Relaxed structures: P-3m1 HfS2(0001) on P-3m1 CaMg2As2(0001)

4 cells of HfS2(0001) on 3 of CaMg2As2(0001), with [2-1-10] along [1-100]; the film is strained by +3.4% and +3.4% in the plane and −2.2% along its normal. The learned potential PET-MAD placed the film on the substrate, for up to three pairs of terminations. DFT then relaxed up to 6 Å on each side of the interface, with the rest of the substrate held and the rest of the film rigid, and the same atoms of each slab alone.

The interface (18 As, 9 Ca, 16 Hf, 18 Mg and 32 S atoms), relaxed in r2SCAN+rVV10:
93
Lattice="0 7.5092 0 -6.5032 -3.7546 0 0 0 56" pbc="T T F"
Mg -4.338 -2.499 7.119
Mg -2.171 1.256 7.119
Mg -0.003 5.011 7.119
As -2.17 -1.248 7.738
As -4.337 2.506 7.738
As -0.002 2.506 7.738
Ca -6.5 -3.75 9.572
Ca -4.332 0.004 9.572
Ca -2.164 3.759 9.572
As -4.335 -2.504 11.319
As -2.167 1.251 11.319
As 0 5.006 11.319
Mg -2.168 -1.252 12.138
Mg -4.335 2.503 12.138
Mg 0 2.503 12.138
Mg -4.335 -2.503 14.04
Mg -2.168 1.251 14.04
Mg 0 5.006 14.04
As -2.168 -1.252 14.859
As -4.335 2.503 14.859
As 0 2.503 14.859
Ca -4.335 0 16.639
Ca 0 0 16.639
Ca -2.168 3.755 16.639
As -4.335 -2.503 18.419
As -2.168 1.251 18.419
As 0 5.006 18.419
Mg -2.168 -1.252 19.237
Mg -4.335 2.503 19.237
Mg 0 2.503 19.237
Mg -4.335 -2.503 21.139
Mg -2.168 1.251 21.139
Mg 0 5.006 21.139
As -2.17 -1.251 21.932
As -4.338 2.505 21.932
As 0 2.504 21.932
Ca -6.496 -3.747 23.739
Ca -4.338 -0.01 23.74
Ca -2.181 3.762 23.736
As -2.172 1.257 25.415
As -0.006 5.009 25.424
As -4.338 -2.501 25.549
Mg -2.114 -1.207 26.298
Mg -4.341 2.437 26.3
Mg -0.072 2.542 26.295
S -1.196 -0.564 28.841
S -4.445 1.365 28.841
S -1.153 3.215 28.841
S -4.437 -2.414 28.93
Hf -5.519 -0.554 30.306
Hf -2.265 1.342 30.263
Hf -5.507 3.225 30.301
Hf -2.276 5.098 30.305
S -3.336 -0.513 31.652
S -0.126 1.339 31.657
S -3.336 3.197 31.654
S -0.097 5.097 31.657
S -4.432 -2.41 34.664
S -1.181 -0.532 34.664
S -4.432 1.345 34.664
S -1.181 3.222 34.664
Hf -5.517 -0.531 36.041
Hf -2.265 1.346 36.041
Hf -5.517 3.224 36.041
Hf -2.265 5.101 36.041
S -3.351 -0.531 37.418
S -0.099 1.346 37.418
S -3.351 3.224 37.418
S -0.099 5.101 37.418
S -4.432 -2.41 40.418
S -1.181 -0.532 40.418
S -4.432 1.345 40.418
S -1.181 3.222 40.418
Hf -5.517 -0.531 41.795
Hf -2.265 1.346 41.795
Hf -5.517 3.224 41.795
Hf -2.265 5.101 41.795
S -3.351 -0.531 43.172
S -0.099 1.346 43.172
S -3.351 3.224 43.172
S -0.099 5.101 43.172
S -4.432 -2.405 46.182
S -1.181 -0.527 46.182
S -4.432 1.35 46.182
S -1.181 3.227 46.182
Hf -5.519 -0.532 47.556
Hf -2.267 1.345 47.556
Hf -5.519 3.222 47.556
Hf -2.267 5.1 47.556
S -3.349 -0.527 48.93
S -0.097 1.351 48.93
S -3.349 3.228 48.93
S -0.097 5.105 48.93

The strained slab of P-3m1 HfS2(0001) alone (16 Hf and 32 S atoms), relaxed in r2SCAN+rVV10:
48
Lattice="0 7.5092 0 -6.5032 -3.7546 0 0 0 33.6" pbc="T T F"
S -4.428 -2.413 6.789
S -1.179 -0.534 6.791
S -4.431 1.344 6.793
S -1.178 3.22 6.792
Hf -5.512 -0.538 8.165
Hf -2.259 1.339 8.168
Hf -5.51 3.218 8.171
Hf -2.26 5.096 8.168
S -3.347 -0.533 9.542
S -0.095 1.343 9.542
S -3.347 3.221 9.543
S -0.094 5.099 9.541
S -4.43 -2.408 12.544
S -1.178 -0.53 12.544
S -4.43 1.347 12.544
S -1.178 3.224 12.544
Hf -5.514 -0.529 13.921
Hf -2.263 1.348 13.921
Hf -5.514 3.225 13.921
Hf -2.263 5.103 13.921
S -3.348 -0.529 15.298
S -0.097 1.348 15.298
S -3.348 3.226 15.298
S -0.097 5.103 15.298
S -4.43 -2.408 18.299
S -1.178 -0.53 18.299
S -4.43 1.347 18.299
S -1.178 3.224 18.299
Hf -5.514 -0.529 19.676
Hf -2.263 1.348 19.676
Hf -5.514 3.225 19.676
Hf -2.263 5.103 19.676
S -3.348 -0.529 21.053
S -0.097 1.348 21.053
S -3.348 3.226 21.053
S -0.097 5.103 21.053
S -4.43 -2.403 24.062
S -1.178 -0.526 24.062
S -4.43 1.352 24.062
S -1.178 3.229 24.062
Hf -5.516 -0.53 25.436
Hf -2.265 1.347 25.436
Hf -5.516 3.224 25.436
Hf -2.265 5.102 25.436
S -3.346 -0.525 26.811
S -0.095 1.352 26.811
S -3.346 3.23 26.811
S -0.095 5.107 26.811
